Relaxed structures from a DFT study of the Hf adatom on Al-terminated D022 Al3Hf(101)

They can include metastable forms and reference structures, such as a clean host or a free molecule. Learned potentials proposed many of the starting structures, and made any amorphous part.

A slab (Al72Hf25), relaxed in r2SCAN with the first 40 atoms held:
97
Lattice="7.844 -9.6857 0 7.844 9.6857 0 0 0 25" pbc="T T F"
Al 3.922 -3.691 6.5
Al 7.844 -3.691 6.5
Al 11.766 -3.691 6.5
Al 1.961 1.152 6.5
Al 5.883 1.152 6.5
Al 9.805 1.152 6.5
Al 13.727 1.152 6.5
Al 7.844 5.995 6.5
Hf 7.844 -6.51 7.397
Hf 1.961 -1.667 7.397
Hf 5.883 -1.667 7.397
Hf 9.805 -1.667 7.397
Hf 13.727 -1.667 7.397
Hf 3.922 3.176 7.397
Hf 7.844 3.176 7.397
Hf 11.766 3.176 7.397
Al 7.844 -9.328 8.293
Al 5.883 -4.485 8.293
Al 9.805 -4.485 8.293
Al 3.922 0.358 8.293
Al 7.844 0.358 8.293
Al 11.766 0.358 8.293
Al 5.883 5.201 8.293
Al 9.805 5.201 8.293
Al 3.922 -2.461 9.19
Al 7.844 -2.461 9.19
Al 11.766 -2.461 9.19
Al 1.961 2.382 9.19
Al 5.883 2.382 9.19
Al 9.805 2.382 9.19
Al 13.727 2.382 9.19
Al 7.844 7.225 9.19
Al 7.844 -5.279 10.086
Al 1.961 -0.436 10.086
Al 5.883 -0.436 10.086
Al 9.805 -0.436 10.086
Al 13.727 -0.436 10.086
Al 3.922 4.407 10.086
Al 7.844 4.407 10.086
Al 11.766 4.407 10.086
Hf 7.843 -8.101 11.008
Hf 5.872 -3.248 10.998
Hf 9.801 -3.245 11.006
Hf 3.916 1.593 11.015
Hf 7.845 1.588 11.017
Hf 11.768 1.593 11.022
Hf 5.896 6.438 10.998
Hf 9.81 6.427 11.007
Al 5.885 -6.062 11.91
Al 9.806 -6.068 11.867
Al 3.922 -1.217 11.904
Al 7.842 -1.21 11.912
Al 11.769 -1.205 11.904
Al 5.873 3.616 11.906
Al 9.812 3.614 11.916
Al 7.849 8.458 11.896
Al 3.928 -4.114 12.821
Al 7.803 -4.078 12.777
Al 11.797 -4.046 12.766
Al 1.96 0.745 12.818
Al 9.813 0.747 12.849
Al 5.871 0.769 12.817
Al 13.728 0.765 12.831
Al 7.856 5.567 12.808
Al 1.97 -2.044 13.626
Al 5.871 -2.037 13.619
Al 13.721 -2.04 13.621
Al 11.781 2.801 13.644
Al 7.846 -6.872 13.676
Al 9.823 -1.988 13.661
Al 3.9 2.843 13.706
Al 7.84 2.8 13.65
Hf 9.797 -4.834 14.492
Hf 7.832 9.61 14.649
Hf 5.887 -4.858 14.725
Hf 3.931 -0.029 14.694
Hf 7.8 -0.013 14.684
Hf 5.889 4.844 14.654
Hf 9.823 4.793 14.708
Hf 11.813 0.001 14.753
Al 3.905 -2.928 15.428
Al 7.882 -2.911 15.418
Al 1.918 1.87 15.428
Al 5.811 1.983 15.426
Al 7.881 6.738 15.421
Al 11.744 -2.972 15.459
Al 9.76 1.898 15.495
Al 13.888 1.986 15.515
Al 5.884 -1.514 16.222
Al 13.744 -1.525 16.223
Al 1.962 -1.444 16.221
Al 11.789 3.279 16.228
Al 7.783 3.431 16.246
Al 8.077 -6.015 16.344
Al 9.779 -1.351 16.36
Hf 3.699 3.711 16.497
Al 9.855 -3.869 17.264

A slab (Al72Hf25), relaxed in r2SCAN with the first 40 atoms held:
97
Lattice="7.844 -9.6857 0 7.844 9.6857 0 0 0 25" pbc="T T F"
Al 3.922 -3.691 6.5
Al 7.844 -3.691 6.5
Al 11.766 -3.691 6.5
Al 1.961 1.152 6.5
Al 5.883 1.152 6.5
Al 9.805 1.152 6.5
Al 13.727 1.152 6.5
Al 7.844 5.995 6.5
Hf 7.844 -6.51 7.397
Hf 1.961 -1.667 7.397
Hf 5.883 -1.667 7.397
Hf 9.805 -1.667 7.397
Hf 13.727 -1.667 7.397
Hf 3.922 3.176 7.397
Hf 7.844 3.176 7.397
Hf 11.766 3.176 7.397
Al 7.844 -9.328 8.293
Al 5.883 -4.485 8.293
Al 9.805 -4.485 8.293
Al 3.922 0.358 8.293
Al 7.844 0.358 8.293
Al 11.766 0.358 8.293
Al 5.883 5.201 8.293
Al 9.805 5.201 8.293
Al 3.922 -2.461 9.19
Al 7.844 -2.461 9.19
Al 11.766 -2.461 9.19
Al 1.961 2.382 9.19
Al 5.883 2.382 9.19
Al 9.805 2.382 9.19
Al 13.727 2.382 9.19
Al 7.844 7.225 9.19
Al 7.844 -5.279 10.086
Al 1.961 -0.436 10.086
Al 5.883 -0.436 10.086
Al 9.805 -0.436 10.086
Al 13.727 -0.436 10.086
Al 3.922 4.407 10.086
Al 7.844 4.407 10.086
Al 11.766 4.407 10.086
Hf 7.855 -8.089 11.007
Hf 5.876 -3.259 11.012
Hf 9.811 -3.251 11.02
Hf 3.92 1.603 11.015
Hf 7.842 1.591 11.013
Hf 11.755 1.593 11
Hf 5.891 6.429 11.017
Hf 9.804 6.431 10.979
Al 5.901 -6.069 11.923
Al 9.815 -6.038 11.898
Al 3.907 -1.205 11.887
Al 7.837 -1.219 11.913
Al 11.771 -1.215 11.912
Al 5.864 3.62 11.931
Al 9.796 3.61 11.904
Al 7.857 8.47 11.853
Al 3.881 -4.087 12.801
Al 7.826 -4.107 12.824
Al 11.793 -4.092 12.834
Al 9.798 0.716 12.831
Al 5.888 0.802 12.823
Al 13.696 0.795 12.779
Al 7.881 5.606 12.82
Al 1.981 0.905 12.895
Al 1.967 -2.002 13.615
Al 5.873 -2.039 13.607
Al 9.807 -2.037 13.637
Al 7.844 2.8 13.633
Al 11.753 2.799 13.609
Al 7.923 -6.849 13.708
Al 13.733 -2.021 13.658
Al 3.864 2.823 13.742
Hf 7.813 9.636 14.506
Hf 3.955 -0.044 14.632
Hf 5.767 -4.814 14.696
Hf 9.823 -4.81 14.691
Hf 7.784 -0.034 14.726
Hf 11.804 0 14.714
Hf 9.818 4.734 14.699
Hf 5.972 4.863 14.7
Al 3.761 -2.865 15.439
Al 9.78 1.853 15.435
Al 13.891 1.967 15.398
Al 7.989 6.807 15.416
Al 7.824 -2.971 15.465
Al 11.815 -2.916 15.501
Al 5.76 1.957 15.489
Hf 1.861 1.816 15.925
Al 5.825 -1.57 16.202
Al 9.798 -1.472 16.217
Al 11.8 3.194 16.221
Al 7.825 3.287 16.235
Al 7.789 -5.898 16.345
Al 13.811 -1.463 16.318
Al 1.95 -1.081 16.276
Al 3.939 3.673 16.315
Al 7.661 -9.266 17.353

A slab (Al72Hf25), relaxed in r2SCAN with the first 40 atoms held:
97
Lattice="7.844 -9.6857 0 7.844 9.6857 0 0 0 25" pbc="T T F"
Al 3.922 -3.691 6.5
Al 7.844 -3.691 6.5
Al 11.766 -3.691 6.5
Al 1.961 1.152 6.5
Al 5.883 1.152 6.5
Al 9.805 1.152 6.5
Al 13.727 1.152 6.5
Al 7.844 5.995 6.5
Hf 7.844 -6.51 7.397
Hf 1.961 -1.667 7.397
Hf 5.883 -1.667 7.397
Hf 9.805 -1.667 7.397
Hf 13.727 -1.667 7.397
Hf 3.922 3.176 7.397
Hf 7.844 3.176 7.397
Hf 11.766 3.176 7.397
Al 7.844 -9.328 8.293
Al 5.883 -4.485 8.293
Al 9.805 -4.485 8.293
Al 3.922 0.358 8.293
Al 7.844 0.358 8.293
Al 11.766 0.358 8.293
Al 5.883 5.201 8.293
Al 9.805 5.201 8.293
Al 3.922 -2.461 9.19
Al 7.844 -2.461 9.19
Al 11.766 -2.461 9.19
Al 1.961 2.382 9.19
Al 5.883 2.382 9.19
Al 9.805 2.382 9.19
Al 13.727 2.382 9.19
Al 7.844 7.225 9.19
Al 7.844 -5.279 10.086
Al 1.961 -0.436 10.086
Al 5.883 -0.436 10.086
Al 9.805 -0.436 10.086
Al 13.727 -0.436 10.086
Al 3.922 4.407 10.086
Al 7.844 4.407 10.086
Al 11.766 4.407 10.086
Hf 7.839 -8.097 11.008
Hf 5.878 -3.255 11.001
Hf 9.802 -3.253 11.006
Hf 3.922 1.596 11.022
Hf 7.849 1.589 11.009
Hf 11.766 1.594 11.011
Hf 5.887 6.433 11.006
Hf 9.81 6.431 11.001
Al 5.879 -6.066 11.905
Al 9.806 -6.063 11.899
Al 3.922 -1.223 11.893
Al 7.846 -1.222 11.901
Al 11.766 -1.212 11.903
Al 5.882 3.623 11.899
Al 9.809 3.62 11.906
Al 7.842 8.463 11.901
Al 3.922 -4.112 12.815
Al 7.829 -4.103 12.8
Al 11.766 -4.085 12.798
Al 9.815 0.748 12.821
Al 13.716 0.749 12.821
Al 1.948 0.762 12.811
Al 5.896 0.762 12.811
Al 7.859 5.582 12.801
Al 7.844 -6.879 13.644
Al 1.956 -2.035 13.632
Al 5.888 -2.035 13.631
Al 9.824 -2.033 13.627
Al 13.708 -2.033 13.627
Al 7.843 2.806 13.644
Al 11.766 2.804 13.636
Al 3.922 2.849 13.695
Hf 9.771 -4.84 14.645
Hf 3.922 -0.031 14.648
Hf 5.917 4.845 14.647
Hf 5.878 -4.881 14.704
Hf 7.855 -0.038 14.656
Hf 11.767 -0.022 14.724
Hf 9.81 4.803 14.705
Hf 7.832 9.648 14.656
Al 3.921 -2.928 15.393
Al 7.793 -2.894 15.435
Al 7.897 6.792 15.436
Al 11.765 -3.003 15.509
Al 1.954 1.9 15.457
Al 5.888 1.9 15.46
Al 9.755 1.927 15.46
Al 13.778 1.928 15.46
Al 9.794 -1.475 16.213
Al 13.738 -1.478 16.213
Al 2 -1.364 16.233
Al 5.845 -1.368 16.231
Al 11.766 3.314 16.226
Al 7.914 -6.224 16.262
Al 7.775 3.458 16.262
Hf 3.919 3.554 16.477
Al 3.915 0.98 17.3

A slab (Al72Hf25), relaxed in r2SCAN with the first 40 atoms held:
97
Lattice="7.844 -9.6857 0 7.844 9.6857 0 0 0 25" pbc="T T F"
Al 3.922 -3.691 6.5
Al 7.844 -3.691 6.5
Al 11.766 -3.691 6.5
Al 1.961 1.152 6.5
Al 5.883 1.152 6.5
Al 9.805 1.152 6.5
Al 13.727 1.152 6.5
Al 7.844 5.995 6.5
Hf 7.844 -6.51 7.397
Hf 1.961 -1.667 7.397
Hf 5.883 -1.667 7.397
Hf 9.805 -1.667 7.397
Hf 13.727 -1.667 7.397
Hf 3.922 3.176 7.397
Hf 7.844 3.176 7.397
Hf 11.766 3.176 7.397
Al 7.844 -9.328 8.293
Al 5.883 -4.485 8.293
Al 9.805 -4.485 8.293
Al 3.922 0.358 8.293
Al 7.844 0.358 8.293
Al 11.766 0.358 8.293
Al 5.883 5.201 8.293
Al 9.805 5.201 8.293
Al 3.922 -2.461 9.19
Al 7.844 -2.461 9.19
Al 11.766 -2.461 9.19
Al 1.961 2.382 9.19
Al 5.883 2.382 9.19
Al 9.805 2.382 9.19
Al 13.727 2.382 9.19
Al 7.844 7.225 9.19
Al 7.844 -5.279 10.086
Al 1.961 -0.436 10.086
Al 5.883 -0.436 10.086
Al 9.805 -0.436 10.086
Al 13.727 -0.436 10.086
Al 3.922 4.407 10.086
Al 7.844 4.407 10.086
Al 11.766 4.407 10.086
Hf 7.844 -8.092 11.011
Hf 5.883 -3.252 11.015
Hf 9.805 -3.252 11.015
Hf 3.936 1.598 10.999
Hf 7.844 1.591 11.01
Hf 11.753 1.598 10.999
Hf 5.883 6.432 11.015
Hf 9.804 6.432 11.015
Al 5.881 -6.057 11.901
Al 9.806 -6.057 11.902
Al 3.926 -1.218 11.901
Al 7.844 -1.222 11.907
Al 11.762 -1.217 11.9
Al 5.883 3.623 11.905
Al 9.805 3.624 11.906
Al 7.844 8.459 11.871
Al 3.923 -4.088 12.822
Al 7.844 -4.095 12.824
Al 11.764 -4.087 12.822
Al 5.886 0.738 12.81
Al 9.801 0.74 12.809
Al 1.999 0.764 12.778
Al 13.69 0.765 12.78
Al 7.844 5.567 12.814
Al 5.879 -2.028 13.637
Al 9.81 -2.029 13.636
Al 3.918 2.81 13.62
Al 7.843 2.812 13.636
Al 11.77 2.811 13.621
Al 7.842 -6.833 13.653
Al 1.977 -2.027 13.66
Al 13.71 -2.024 13.663
Hf 7.847 9.647 14.54
Hf 5.866 -4.854 14.703
Hf 9.823 -4.851 14.707
Hf 3.932 0.001 14.694
Hf 7.846 -0.03 14.686
Hf 11.749 0.002 14.69
Hf 5.868 4.805 14.692
Hf 9.819 4.809 14.697
Al 3.906 -2.88 15.444
Al 7.841 -2.929 15.445
Al 11.795 -2.877 15.447
Al 1.907 1.912 15.416
Al 5.91 1.916 15.43
Al 9.778 1.921 15.429
Al 13.781 1.901 15.423
Al 7.836 6.757 15.41
Al 9.804 -1.462 16.23
Al 5.885 -1.449 16.233
Al 3.906 3.313 16.217
Al 11.785 3.314 16.217
Al 7.842 3.402 16.233
Al 1.927 -1.374 16.3
Al 13.762 -1.337 16.302
Al 7.841 -6.283 16.358
Hf 7.863 -9.132 17.246

A slab (Al72Hf25), relaxed in r2SCAN with the first 40 atoms held:
97
Lattice="7.844 -9.6857 0 7.844 9.6857 0 0 0 25" pbc="T T F"
Al 3.922 -3.691 6.5
Al 7.844 -3.691 6.5
Al 11.766 -3.691 6.5
Al 1.961 1.152 6.5
Al 5.883 1.152 6.5
Al 9.805 1.152 6.5
Al 13.727 1.152 6.5
Al 7.844 5.995 6.5
Hf 7.844 -6.51 7.397
Hf 1.961 -1.667 7.397
Hf 5.883 -1.667 7.397
Hf 9.805 -1.667 7.397
Hf 13.727 -1.667 7.397
Hf 3.922 3.176 7.397
Hf 7.844 3.176 7.397
Hf 11.766 3.176 7.397
Al 7.844 -9.328 8.293
Al 5.883 -4.485 8.293
Al 9.805 -4.485 8.293
Al 3.922 0.358 8.293
Al 7.844 0.358 8.293
Al 11.766 0.358 8.293
Al 5.883 5.201 8.293
Al 9.805 5.201 8.293
Al 3.922 -2.461 9.19
Al 7.844 -2.461 9.19
Al 11.766 -2.461 9.19
Al 1.961 2.382 9.19
Al 5.883 2.382 9.19
Al 9.805 2.382 9.19
Al 13.727 2.382 9.19
Al 7.844 7.225 9.19
Al 7.844 -5.279 10.086
Al 1.961 -0.436 10.086
Al 5.883 -0.436 10.086
Al 9.805 -0.436 10.086
Al 13.727 -0.436 10.086
Al 3.922 4.407 10.086
Al 7.844 4.407 10.086
Al 11.766 4.407 10.086
Hf 7.841 -8.098 11.004
Hf 9.807 -3.251 11.006
Hf 5.878 -3.242 10.996
Hf 3.923 1.598 11.029
Hf 7.846 1.588 11.023
Hf 11.765 1.592 11.008
Hf 5.889 6.431 11.004
Hf 9.802 6.425 11.011
Al 5.885 -6.061 11.891
Al 9.812 -6.071 11.884
Al 3.925 -1.209 11.902
Al 7.839 -1.213 11.904
Al 11.771 -1.215 11.899
Al 5.877 3.624 11.926
Al 9.803 3.61 11.916
Al 7.842 8.458 11.899
Al 3.942 -4.094 12.795
Al 7.814 -4.083 12.774
Al 11.785 -4.086 12.792
Al 1.951 0.719 12.803
Al 9.819 0.717 12.817
Al 13.721 0.77 12.812
Al 7.836 5.567 12.826
Al 5.879 0.826 12.854
Al 7.829 -6.876 13.633
Al 13.711 -2.051 13.609
Al 1.967 -2.029 13.625
Al 5.875 -2.014 13.614
Al 9.826 -2.019 13.633
Al 11.795 2.808 13.624
Al 3.911 2.847 13.725
Al 7.821 2.823 13.707
Hf 9.755 -4.829 14.549
Hf 9.87 4.814 14.64
Hf 7.793 9.616 14.65
Hf 5.884 -4.839 14.708
Hf 3.944 0.002 14.694
Hf 7.807 -0.013 14.686
Hf 11.825 -0.031 14.722
Hf 5.872 4.862 14.762
Al 3.89 -2.9 15.428
Al 7.867 -2.9 15.399
Al 1.887 1.833 15.377
Al 9.835 1.898 15.373
Al 11.664 -3.012 15.52
Al 13.812 1.98 15.466
Al 7.947 6.722 15.452
Al 5.831 2.012 15.562
Al 13.74 -1.635 16.188
Al 5.88 -1.51 16.211
Al 1.964 -1.353 16.217
Al 9.791 -1.341 16.222
Al 11.77 3.354 16.22
Al 7.978 -6.138 16.259
Al 8.037 3.512 16.338
Hf 3.657 3.592 16.504
Al 5.999 3.603 17.776

A slab (Al72Hf25), relaxed in r2SCAN with the first 40 atoms held:
97
Lattice="7.844 -9.6857 0 7.844 9.6857 0 0 0 25" pbc="T T F"
Al 3.922 -3.691 6.5
Al 7.844 -3.691 6.5
Al 11.766 -3.691 6.5
Al 1.961 1.152 6.5
Al 5.883 1.152 6.5
Al 9.805 1.152 6.5
Al 13.727 1.152 6.5
Al 7.844 5.995 6.5
Hf 7.844 -6.51 7.397
Hf 1.961 -1.667 7.397
Hf 5.883 -1.667 7.397
Hf 9.805 -1.667 7.397
Hf 13.727 -1.667 7.397
Hf 3.922 3.176 7.397
Hf 7.844 3.176 7.397
Hf 11.766 3.176 7.397
Al 7.844 -9.328 8.293
Al 5.883 -4.485 8.293
Al 9.805 -4.485 8.293
Al 3.922 0.358 8.293
Al 7.844 0.358 8.293
Al 11.766 0.358 8.293
Al 5.883 5.201 8.293
Al 9.805 5.201 8.293
Al 3.922 -2.461 9.19
Al 7.844 -2.461 9.19
Al 11.766 -2.461 9.19
Al 1.961 2.382 9.19
Al 5.883 2.382 9.19
Al 9.805 2.382 9.19
Al 13.727 2.382 9.19
Al 7.844 7.225 9.19
Al 7.844 -5.279 10.086
Al 1.961 -0.436 10.086
Al 5.883 -0.436 10.086
Al 9.805 -0.436 10.086
Al 13.727 -0.436 10.086
Al 3.922 4.407 10.086
Al 7.844 4.407 10.086
Al 11.766 4.407 10.086
Hf 7.85 -8.101 11.034
Hf 9.805 -3.259 11.028
Hf 5.877 -3.245 11.011
Hf 3.917 1.584 11.034
Hf 7.849 1.594 11.012
Hf 11.761 1.595 11.012
Hf 5.889 6.441 11.011
Hf 9.805 6.431 11.03
Al 5.825 -6.03 11.846
Al 5.941 3.655 11.846
Al 3.984 -1.271 11.905
Al 7.85 -1.212 11.906
Al 11.761 -1.212 11.906
Al 9.805 3.626 11.927
Al 7.781 8.415 11.905
Al 9.805 -6.063 11.953
Al 1.961 0.284 12.585
Al 3.929 -4.118 12.836
Al 7.826 -4.048 12.832
Al 11.785 -4.049 12.832
Al 5.891 0.714 12.817
Al 13.719 0.714 12.817
Al 9.805 0.76 12.813
Al 7.836 5.567 12.837
Al 7.594 -6.775 13.564
Al 9.805 -2.011 13.64
Al 7.83 2.809 13.649
Al 11.781 2.809 13.649
Al 4.17 2.91 13.564
Al 1.961 -2.11 13.713
Al 5.906 -2.027 13.668
Al 13.703 -2.027 13.668
Al 1.96 2.108 14.425
Hf 5.895 -4.878 14.725
Hf 9.806 -4.8 14.692
Hf 0.075 0.017 14.715
Hf 3.847 0.019 14.716
Hf 7.865 -0.014 14.686
Hf 11.745 -0.013 14.686
Hf 5.869 4.806 14.727
Hf 9.805 4.835 14.746
Al 4.006 -2.914 15.441
Al 9.804 1.935 15.442
Al 7.759 6.77 15.441
Al 7.804 -2.897 15.487
Al 11.806 -2.895 15.489
Al 5.914 1.88 15.484
Al 13.7 1.88 15.485
Al 7.989 -6.51 16.229
Al 9.805 -1.476 16.232
Al 3.772 3.163 16.228
Al 1.961 -1.606 16.345
Al 5.871 -1.323 16.256
Al 13.741 -1.321 16.257
Al 7.832 3.38 16.259
Al 11.778 3.377 16.258
Hf 1.95 1.177 16.939

A slab (Al72Hf25), relaxed in r2SCAN with the first 40 atoms held:
97
Lattice="7.844 -9.6857 0 7.844 9.6857 0 0 0 25" pbc="T T F"
Al 3.922 -3.691 6.5
Al 7.844 -3.691 6.5
Al 11.766 -3.691 6.5
Al 1.961 1.152 6.5
Al 5.883 1.152 6.5
Al 9.805 1.152 6.5
Al 13.727 1.152 6.5
Al 7.844 5.995 6.5
Hf 7.844 -6.51 7.397
Hf 1.961 -1.667 7.397
Hf 5.883 -1.667 7.397
Hf 9.805 -1.667 7.397
Hf 13.727 -1.667 7.397
Hf 3.922 3.176 7.397
Hf 7.844 3.176 7.397
Hf 11.766 3.176 7.397
Al 7.844 -9.328 8.293
Al 5.883 -4.485 8.293
Al 9.805 -4.485 8.293
Al 3.922 0.358 8.293
Al 7.844 0.358 8.293
Al 11.766 0.358 8.293
Al 5.883 5.201 8.293
Al 9.805 5.201 8.293
Al 3.922 -2.461 9.19
Al 7.844 -2.461 9.19
Al 11.766 -2.461 9.19
Al 1.961 2.382 9.19
Al 5.883 2.382 9.19
Al 9.805 2.382 9.19
Al 13.727 2.382 9.19
Al 7.844 7.225 9.19
Al 7.844 -5.279 10.086
Al 1.961 -0.436 10.086
Al 5.883 -0.436 10.086
Al 9.805 -0.436 10.086
Al 13.727 -0.436 10.086
Al 3.922 4.407 10.086
Al 7.844 4.407 10.086
Al 11.766 4.407 10.086
Hf 7.836 -8.092 11.018
Hf 5.876 -3.256 11.024
Hf 9.801 -3.247 11.01
Hf 3.919 1.589 11.024
Hf 7.854 1.58 11.005
Hf 11.766 1.597 11.023
Hf 5.886 6.431 11.013
Hf 9.814 6.439 11.01
Al 5.88 -6.058 11.924
Al 9.768 -6.04 11.867
Al 7.883 -1.259 11.917
Al 3.882 -1.25 11.906
Al 11.767 -1.206 11.905
Al 5.886 3.591 11.925
Al 9.845 3.645 11.869
Al 7.839 8.471 11.908
Al 5.888 0.411 12.634
Al 3.906 -4.112 12.846
Al 7.842 -4.108 12.827
Al 11.759 -4.054 12.808
Al 1.958 0.735 12.823
Al 9.806 0.738 12.835
Al 13.717 0.77 12.833
Al 7.87 5.614 12.801
Al 13.705 -2.011 13.639
Al 3.734 2.909 13.616
Al 8.016 2.877 13.578
Al 7.859 -6.874 13.662
Al 5.875 -2.077 13.694
Al 1.951 -2.028 13.652
Al 9.844 -2.038 13.656
Al 11.746 2.819 13.663
Al 5.865 2.051 14.622
Hf 5.937 4.858 14.625
Hf 5.878 -4.85 14.74
Hf 9.813 -4.859 14.688
Hf 3.958 0.032 14.742
Hf 7.809 -0.007 14.725
Hf 11.763 -0.012 14.716
Hf 7.832 9.673 14.676
Hf 9.757 4.816 14.754
Al 7.887 -2.927 15.431
Al 7.851 6.816 15.439
Al 11.795 -3.001 15.528
Al 3.857 -2.92 15.47
Al 1.967 1.9 15.481
Al 9.785 1.934 15.499
Al 13.744 1.949 15.473
Al 9.822 -1.452 16.247
Al 13.725 -1.417 16.229
Al 7.899 -6.25 16.269
Al 5.891 -1.588 16.319
Al 1.949 -1.382 16.25
Al 7.52 3.094 16.274
Al 11.748 3.382 16.263
Hf 4.182 3.257 16.425
Al 5.819 0.989 16.976

A slab (Al72Hf25), relaxed in r2SCAN with the first 40 atoms held:
97
Lattice="7.844 -9.6857 0 7.844 9.6857 0 0 0 25" pbc="T T F"
Al 3.922 -3.691 6.5
Al 7.844 -3.691 6.5
Al 11.766 -3.691 6.5
Al 1.961 1.152 6.5
Al 5.883 1.152 6.5
Al 9.805 1.152 6.5
Al 13.727 1.152 6.5
Al 7.844 5.995 6.5
Hf 7.844 -6.51 7.397
Hf 1.961 -1.667 7.397
Hf 5.883 -1.667 7.397
Hf 9.805 -1.667 7.397
Hf 13.727 -1.667 7.397
Hf 3.922 3.176 7.397
Hf 7.844 3.176 7.397
Hf 11.766 3.176 7.397
Al 7.844 -9.328 8.293
Al 5.883 -4.485 8.293
Al 9.805 -4.485 8.293
Al 3.922 0.358 8.293
Al 7.844 0.358 8.293
Al 11.766 0.358 8.293
Al 5.883 5.201 8.293
Al 9.805 5.201 8.293
Al 3.922 -2.461 9.19
Al 7.844 -2.461 9.19
Al 11.766 -2.461 9.19
Al 1.961 2.382 9.19
Al 5.883 2.382 9.19
Al 9.805 2.382 9.19
Al 13.727 2.382 9.19
Al 7.844 7.225 9.19
Al 7.844 -5.279 10.086
Al 1.961 -0.436 10.086
Al 5.883 -0.436 10.086
Al 9.805 -0.436 10.086
Al 13.727 -0.436 10.086
Al 3.922 4.407 10.086
Al 7.844 4.407 10.086
Al 11.766 4.407 10.086
Hf 5.883 -3.258 11.012
Hf 9.806 -3.236 11.029
Hf 7.847 1.597 11.016
Hf 11.755 1.587 11.017
Hf 5.878 6.43 11.025
Hf 9.819 6.459 11.036
Hf 7.907 -8.105 11.119
Hf 3.867 1.589 11.132
Al 5.812 -6.033 11.832
Al 9.811 -5.93 11.868
Al 4.08 -1.302 11.868
Al 7.843 -1.209 11.922
Al 11.758 -1.215 11.926
Al 5.894 3.646 11.891
Al 9.81 3.616 11.927
Al 7.7 8.379 11.891
Al 1.957 -0.075 12.502
Al 9.791 0.737 12.837
Al 13.697 0.713 12.832
Al 7.873 5.581 12.803
Al 3.924 -4.137 12.855
Al 11.78 -4.068 12.874
Al 7.832 -4.029 12.855
Al 5.927 0.79 12.855
Al 7.508 -6.749 13.587
Al 7.829 2.795 13.628
Al 5.913 -2.05 13.683
Al 9.8 -2.042 13.671
Al 13.713 -2.03 13.688
Al 11.774 2.8 13.667
Al 1.972 -2.211 13.803
Al 1.949 2.014 13.77
Al 4.233 2.926 13.865
Hf 3.903 -0.051 14.548
Hf 5.892 -4.861 14.744
Hf 11.743 -0.058 14.696
Hf 0.082 0.088 14.696
Hf 9.739 4.764 14.748
Hf 6.04 4.909 14.703
Hf 9.764 -4.89 14.759
Hf 7.829 0.018 14.774
Al 3.922 -2.964 15.507
Al 11.82 -2.961 15.521
Al 7.812 -2.89 15.506
Al 9.861 1.91 15.461
Al 13.63 1.881 15.518
Al 7.888 6.886 15.522
Al 5.607 1.782 15.852
Al 7.992 -6.631 16.157
Al 13.753 -1.33 16.248
Al 7.751 3.146 16.219
Al 9.817 -1.479 16.259
Al 5.816 -1.387 16.262
Al 2.054 -1.256 16.329
Al 11.758 3.467 16.287
Hf 2.526 1.716 16.426
Al 4.115 3.974 16.474

A slab (Al72Hf25), relaxed in r2SCAN with the first 40 atoms held:
97
Lattice="7.844 -9.6857 0 7.844 9.6857 0 0 0 25" pbc="T T F"
Al 3.922 -3.691 6.5
Al 7.844 -3.691 6.5
Al 11.766 -3.691 6.5
Al 1.961 1.152 6.5
Al 5.883 1.152 6.5
Al 9.805 1.152 6.5
Al 13.727 1.152 6.5
Al 7.844 5.995 6.5
Hf 7.844 -6.51 7.397
Hf 1.961 -1.667 7.397
Hf 5.883 -1.667 7.397
Hf 9.805 -1.667 7.397
Hf 13.727 -1.667 7.397
Hf 3.922 3.176 7.397
Hf 7.844 3.176 7.397
Hf 11.766 3.176 7.397
Al 7.844 -9.328 8.293
Al 5.883 -4.485 8.293
Al 9.805 -4.485 8.293
Al 3.922 0.358 8.293
Al 7.844 0.358 8.293
Al 11.766 0.358 8.293
Al 5.883 5.201 8.293
Al 9.805 5.201 8.293
Al 3.922 -2.461 9.19
Al 7.844 -2.461 9.19
Al 11.766 -2.461 9.19
Al 1.961 2.382 9.19
Al 5.883 2.382 9.19
Al 9.805 2.382 9.19
Al 13.727 2.382 9.19
Al 7.844 7.225 9.19
Al 7.844 -5.279 10.086
Al 1.961 -0.436 10.086
Al 5.883 -0.436 10.086
Al 9.805 -0.436 10.086
Al 13.727 -0.436 10.086
Al 3.922 4.407 10.086
Al 7.844 4.407 10.086
Al 11.766 4.407 10.086
Hf 5.888 -3.256 11.025
Hf 9.805 -3.235 11.029
Hf 7.855 1.587 11.017
Hf 11.763 1.597 11.016
Hf 5.883 6.428 11.012
Hf 9.791 6.459 11.036
Hf 7.899 -8.097 11.132
Hf 3.859 1.58 11.119
Al 5.954 3.652 11.832
Al 5.872 -6.04 11.891
Al 9.799 -5.93 11.868
Al 4.065 -1.307 11.89
Al 7.852 -1.215 11.926
Al 11.767 -1.209 11.922
Al 9.8 3.616 11.927
Al 7.686 8.384 11.868
Al 1.965 -0.074 12.502
Al 3.893 -4.105 12.802
Al 5.913 0.713 12.832
Al 9.819 0.738 12.837
Al 7.83 -4.068 12.874
Al 11.777 -4.029 12.855
Al 13.683 0.789 12.854
Al 7.842 5.548 12.855
Al 11.782 2.795 13.628
Al 4.258 2.937 13.586
Al 5.897 -2.029 13.688
Al 9.81 -2.042 13.671
Al 13.697 -2.049 13.682
Al 7.837 2.8 13.667
Al 1.95 -2.21 13.803
Al 1.973 2.014 13.771
Al 7.533 -6.76 13.864
Hf 7.863 9.635 14.548
Hf 5.726 -4.776 14.702
Hf 7.867 -0.058 14.695
Hf 3.84 0.088 14.696
Hf 5.874 4.824 14.745
Hf 9.871 4.764 14.748
Hf 9.845 -4.891 14.759
Hf 11.781 0.018 14.773
Al 7.79 -2.961 15.522
Al 11.797 -2.89 15.507
Al 3.879 -2.8 15.522
Al 5.98 1.881 15.518
Al 9.749 1.91 15.462
Al 7.843 6.722 15.507
Al 14.003 1.781 15.851
Al 5.857 -1.331 16.247
Al 3.773 3.053 16.156
Al 11.86 3.147 16.218
Al 9.793 -1.477 16.26
Al 13.793 -1.388 16.261
Al 1.868 -1.258 16.33
Al 7.851 3.467 16.286
Hf 1.397 1.715 16.427
Al 7.649 -5.713 16.473
